Relaxed crystal structures

BaGdCuSe3 (Cmcm), relaxed in PBE:
{"group": "Cmcm", "cell": {"a": 4.206, "b": 14.084, "c": 10.786}, "sites": [["Ba", "4c", 0, 0.2524, 0.25], ["Gd", "4a", 0, 0, 0], ["Cu", "4c", 0, 0.531, 0.25], ["Se", "4c", 0, 0.9302, 0.25], ["Se", "8f", 0, 0.3656, 0.5652]]}

Ba3Gd4O9 (R3), relaxed in PBE:
{"group": "R3", "cell": {"a": 6.196, "c": 25.986}, "sites": [["Ba", "3a", 0, 0, 0], ["Ba", "3a", 0, 0, 0.4224], ["Ba", "3a", 0, 0, 0.5906], ["Gd", "3a", 0, 0, 0.7253], ["Gd", "3a", 0, 0, 0.2887], ["Gd", "3a", 0, 0, 0.1619], ["Gd", "3a", 0, 0, 0.8513], ["O", "9b", 0.425, 0.0017, 0.0069], ["O", "9b", 0.349, 0.2546, 0.1187], ["O", "9b", 0.0997, 0.7552, 0.8977]]}

BaGd2PdO5 (P4/mbm), relaxed in PBE:
{"group": "P4/mbm", "cell": {"a": 6.653, "c": 5.921}, "sites": [["Ba", "2a", 0, 0, 0], ["Gd", "4h", 0.175, 0.675, 0.5], ["Pd", "2d", 0, 0.5, 0], ["O", "2b", 0, 0, 0.5], ["O", "8k", 0.3588, 0.8588, 0.2549]]}

BaGd3O4N (Cmc21), relaxed in PBE:
{"group": "Cmc2_1", "cell": {"a": 3.489, "b": 11.647, "c": 14.633}, "sites": [["Ba", "4a", 0, 0.521, 0.25], ["Gd", "4a", 0, 0.0054, 0.0039], ["Gd", "4a", 0, 0.2633, 0.1139], ["Gd", "4a", 0, 0.2671, 0.3942], ["N", "4a", 0, 0.3645, 0.5474], ["O", "4a", 0, 0.1864, 0.2534], ["O", "4a", 0, 0.3613, 0.9522], ["O", "4a", 0, 0.1055, 0.6336], ["O", "4a", 0, 0.1054, 0.8671]]}

BaEuGd2O5 (Cmcm), relaxed in PBE:
{"group": "Cmcm", "cell": {"a": 3.487, "b": 11.802, "c": 14.65}, "sites": [["Ba", "4c", 0, 0.5172, 0.25], ["Eu", "4a", 0, 0, 0], ["Gd", "8f", 0, 0.2648, 0.1117], ["O", "4c", 0, 0.1819, 0.25], ["O", "8f", 0, 0.3544, 0.5483], ["O", "8f", 0, 0.1095, 0.6369]]}

BaGdF5 (C2/c), relaxed in PBE:
{"group": "C2/c", "cell": {"a": 8.022, "b": 11.537, "c": 7.107, "beta": 125.82}, "sites": [["Ba", "4e", 0, 0.6292, 0.25], ["Gd", "4e", 0, 0.1283, 0.25], ["F", "4d", 0.25, 0.25, 0.5], ["F", "8f", 0.9002, 0.1875, 0.4692], ["F", "8f", 0.7335, 1.01, 0.1275]]}

BaGdF5 (C2/c), relaxed in PBE:
{"group": "C2/c", "cell": {"a": 4.49, "b": 16.493, "c": 6.024, "beta": 93.05}, "sites": [["Ba", "4e", 0, 0.3259, 0.25], ["Gd", "4e", 0, 0.0739, 0.25], ["F", "4e", 0, 0.6181, 0.25], ["F", "8f", 0.2257, 0.9635, 0.0964], ["F", "8f", 0.0107, 0.1853, 0.0097]]}

BaGd2O2F4 (P-3m1), relaxed in PBE:
{"group": "P-3m1", "cell": {"a": 4.027, "c": 10.2}, "sites": [["Ba", "1a", 0, 0, 0], ["Gd", "2d", "1/3", "2/3", 0.3638], ["O", "2d", "1/3", "2/3", 0.5829], ["F", "2d", "1/3", "2/3", 0.1109], ["F", "2c", 0, 0, 0.2673]]}

Ba2Gd3H13 (P1), relaxed in PBE:
{"group": "P1", "cell": {"a": 7.042, "b": 6.677, "c": 5.776, "alpha": 64.82, "beta": 65.92, "gamma": 83.87}, "sites": [["Gd", "1a", 0, 0, 0], ["Gd", "1a", 0.1793, 0.3965, 0.1784], ["Gd", "1a", 0.7983, 0.5505, 0.8023], ["Ba", "1a", 0.4065, 0.7909, 0.3783], ["Ba", "1a", 0.6002, 0.172, 0.5817], ["H", "1a", 0.2759, 0.1041, 0.0388], ["H", "1a", 0.2433, 0.121, 0.5322], ["H", "1a", 0.7635, 0.8615, 0.8929], ["H", "1a", 0.737, 0.8294, 0.4489], ["H", "1a", 0.6944, 0.1799, 0.0793], ["H", "1a", 0.9239, 0.2939, 0.6253], ["H", "1a", 0.2511, 0.7662, 0.8878], ["H", "1a", 0.0657, 0.6819, 0.3611], ["H", "1a", 0.5044, 0.472, 0.7819], ["H", "1a", 0.4858, 0.495, 0.1846], ["H", "1a", -0.0325, 0.1201, 0.3046], ["H", "1a", 0.104, 0.3951, 0.827], ["H", "1a", 0.8719, 0.5351, 0.1623]]}

BaGd2CuO5 (P4/mbm), relaxed in PBE:
{"group": "P4/mbm", "cell": {"a": 6.614, "c": 5.82}, "sites": [["Ba", "2a", 0, 0, 0], ["Gd", "4h", 0.1744, 0.6744, 0.5], ["Cu", "2d", 0, 0.5, 0], ["O", "2b", 0, 0, 0.5], ["O", "8k", 0.3597, 0.8597, 0.247]]}
